Relaxed surfaces of MgSc2Zr2N5 (I4/mmm)

Miller indices refer to the conventional cell with roughly a = 3.2 Å, c = 22.5 Å. A slab's termination, or an adsorbate's site, needn't be the most stable one. Unless it was free, the lattice is the bulk crystal's, which may come from another functional.

A (001) slab (1 Mg, 5 N, 2 Sc and 2 Zr atoms), relaxed in PBEsol with the first 2 atoms held:
10
Lattice="3.1779 0 0 0 3.1779 0 0 0 23.9475" pbc="T T F"
N 0 0 11.971
Zr 1.589 1.589 12.046
N 0 0 7.578
Sc 1.589 1.589 7.602
Sc 0 0 9.743
N 1.589 1.589 9.776
Mg 0 0 14.213
N 1.589 1.589 14.27
Zr 1.589 1.589 16.309
N 0 0 16.486

A (001) slab (1 Mg, 5 N, 2 Sc and 2 Zr atoms), relaxed in PBEsol:
10
Lattice="3.1779 0 0 0 3.1779 0 0 0 23.9671" pbc="T T F"
Sc 0 0 7.563
N 1.589 1.589 7.558
N 0 0 9.718
Zr 1.589 1.589 9.818
Mg 0 0 11.984
N 1.589 1.589 11.984
Zr 1.589 1.589 14.149
N 0 0 14.249
Sc 0 0 16.404
N 1.589 1.589 16.409

A (110) slab (5 Mg, 25 N, 10 Sc and 10 Zr atoms), relaxed in PBEsol:
50
Lattice="4.4943 0 0 -2.2471 11.1596 0 0 0 23.9886" pbc="T T F"
N 2.247 0 7.443
N 0 2.267 7.535
N 2.247 4.437 7.537
N 0 6.723 7.537
N 2.247 8.893 7.535
Mg 0 0 7.572
Zr 2.247 2.18 7.577
Sc 0 4.477 7.59
Sc 2.247 6.683 7.59
Zr 0 8.979 7.577
N 2.247 2.217 9.691
N 0 4.453 9.737
N 2.247 6.706 9.737
N 0 8.943 9.691
N 0 0 9.769
Mg 2.247 0 9.76
Zr 0 2.16 9.777
Sc 2.247 4.489 9.772
Sc 0 6.67 9.772
Zr 2.247 9 9.777
Mg 0 0 11.994
N 2.247 0 11.994
N 0 2.231 11.994
Zr 2.247 2.167 11.994
N 2.247 4.448 11.994
Sc 0 4.483 11.994
N 0 6.712 11.994
Sc 2.247 6.676 11.994
N 2.247 8.929 11.994
Zr 0 8.992 11.994
N 0 0 14.22
Mg 2.247 0 14.229
Zr 0 2.16 14.212
Sc 2.247 4.489 14.217
Sc 0 6.67 14.217
Zr 2.247 9 14.212
N 2.247 2.217 14.297
N 0 4.453 14.252
N 2.247 6.706 14.252
N 0 8.943 14.297
Mg 0 0 16.417
Zr 2.247 2.18 16.411
Sc 0 4.477 16.398
Sc 2.247 6.683 16.398
Zr 0 8.979 16.411
N 2.247 0 16.546
N 0 2.267 16.453
N 2.247 4.437 16.452
N 0 6.723 16.452
N 2.247 8.893 16.453

A (112) slab (5 Mg, 25 N, 10 Sc and 10 Zr atoms), relaxed in PBEsol:
50
Lattice="4.4943 0 0 0 11.3836 0 0 0 25.5818" pbc="T T F"
Sc 0 6.354 7.546
N 2.247 6.376 7.51
N 0 8.349 7.98
Zr 2.247 8.431 8.059
N 2.247 10.566 8.323
Mg 0 10.532 8.475
Zr 2.247 1.237 8.926
N 0 1.313 8.894
N 2.247 3.403 9.317
Sc 0 3.402 9.374
Sc 2.247 5.588 9.548
N 0 5.663 9.55
N 2.247 7.907 10.108
Zr 0 7.952 10.207
N 0 10.049 10.623
Mg 2.247 10.063 10.647
N 2.247 0.853 11.006
Zr 0 0.785 11.08
N 0 3.039 11.475
Sc 2.247 3.078 11.506
Sc 0 5.211 11.878
N 2.247 5.252 11.875
N 0 7.41 12.324
Zr 2.247 7.465 12.325
Mg 0 9.609 12.791
N 2.247 9.609 12.791
N 0 0.425 13.257
Zr 2.247 0.37 13.257
Sc 0 2.624 13.703
N 2.247 2.583 13.706
N 0 4.795 14.107
Sc 2.247 4.757 14.076
Zr 0 7.05 14.501
N 2.247 6.982 14.576
Mg 2.247 9.156 14.935
N 0 9.17 14.959
Zr 0 11.266 15.375
N 2.247 11.312 15.474
N 0 2.171 16.032
Sc 2.247 2.247 16.034
Sc 0 4.433 16.208
N 2.247 4.432 16.265
N 0 6.522 16.688
Zr 2.247 6.598 16.656
Mg 0 8.686 17.107
N 2.247 8.653 17.259
Zr 2.247 10.787 17.523
N 0 10.87 17.602
Sc 0 1.481 18.036
N 2.247 1.459 18.072
